Relaxed structures from a DFT study of these cases:
- a 2-atom Co cluster on bare TiC(100)
- a single Co adatom on bare TiC(100)
- a 3-atom Co cluster on bare TiC(100)
- a 4-atom Co cluster on bare TiC(100)
- a 5-atom Co cluster on bare TiC(100)
- a 6-atom Co cluster on bare TiC(100)

They can include metastable forms and reference structures, such as a clean host or a free molecule. Learned potentials proposed many of the starting structures, and made any amorphous part.

A slab (C52Co6Ti52, net moment 10.2 μB), relaxed in RPBE with the first 52 atoms held:
110
Lattice="11.0156 0 0 0 11.0156 0 0 0 25" pbc="T T F"
C 0 0 2
Ti 2.118 0.424 2
C 4.237 0.847 2
Ti 6.355 1.271 2
C 8.474 1.695 2
Ti 10.592 2.118 2
C 1.695 2.542 2
Ti 3.813 2.966 2
C 5.932 3.389 2
Ti 8.05 3.813 2
C 10.168 4.237 2
Ti 1.271 4.66 2
C 3.389 5.084 2
Ti 5.508 5.508 2
C 7.626 5.932 2
Ti 9.745 6.355 2
C 0.847 6.779 2
Ti 2.966 7.202 2
C 5.084 7.626 2
Ti 7.202 8.05 2
C 9.321 8.474 2
Ti 0.424 8.897 2
C 2.542 9.321 2
Ti 4.66 9.745 2
C 6.779 10.168 2
Ti 8.897 10.592 2
Ti 0 0 4.16
C 2.118 0.424 4.16
Ti 4.237 0.847 4.16
C 6.355 1.271 4.16
Ti 8.474 1.695 4.16
C 10.592 2.118 4.16
Ti 1.695 2.542 4.16
C 3.813 2.966 4.16
Ti 5.932 3.389 4.16
C 8.05 3.813 4.16
Ti 10.168 4.237 4.16
C 1.271 4.66 4.16
Ti 3.389 5.084 4.16
C 5.508 5.508 4.16
Ti 7.626 5.932 4.16
C 9.745 6.355 4.16
Ti 0.847 6.779 4.16
C 2.966 7.202 4.16
Ti 5.084 7.626 4.16
C 7.202 8.05 4.16
Ti 9.321 8.474 4.16
C 0.424 8.897 4.16
Ti 2.542 9.321 4.16
C 4.66 9.745 4.16
Ti 6.779 10.168 4.16
C 8.897 10.592 4.16
C 11.003 0.006 6.342
Ti 2.113 0.435 6.337
Ti 6.356 1.276 6.311
Ti 10.593 2.118 6.316
Ti 3.818 2.971 6.31
C 5.933 3.393 6.343
Ti 8.053 3.812 6.317
Ti 1.27 4.658 6.324
Ti 5.51 5.508 6.317
C 7.627 5.929 6.343
Ti 9.741 6.352 6.314
Ti 2.967 7.198 6.324
Ti 7.2 8.046 6.313
Ti 0.417 8.889 6.324
C 2.545 9.315 6.33
Ti 4.668 9.744 6.323
C 6.777 10.168 6.349
Ti 8.894 10.594 6.312
C 4.246 0.855 6.352
C 8.476 1.699 6.357
C 1.689 2.547 6.361
C 10.168 4.23 6.36
C 3.391 5.086 6.357
C 0.847 6.776 6.364
C 5.085 7.624 6.366
C 9.317 8.467 6.35
Ti 5.944 3.404 8.442
Ti 7.628 5.92 8.442
Ti 9.272 8.454 8.446
Ti 2.547 9.332 8.404
Ti 6.809 10.178 8.442
C 2.153 0.447 8.51
Ti 4.279 0.902 8.453
Ti 8.437 1.702 8.455
Ti 1.725 2.587 8.481
Ti 10.151 4.258 8.46
Ti 3.407 5.059 8.454
Ti 0.812 6.734 8.473
Ti 5.135 7.593 8.478
Ti 10.944 11.001 8.453
C 6.369 1.288 8.569
C 3.826 2.983 8.576
C 8.045 3.816 8.572
C 1.271 4.663 8.572
C 5.525 5.505 8.572
C 9.738 6.337 8.58
C 7.208 8.037 8.571
C 0.372 8.881 8.586
C 4.707 9.763 8.61
C 8.867 10.583 8.552
C 10.575 2.131 8.715
C 2.971 7.162 8.656
Co 2 0.172 10.347
Co 0.097 1.503 10.423
Co 2.826 7.793 10.426
Co 0.817 9.174 10.379
Co 4.111 9.73 10.388
Co 2.456 9.559 11.983
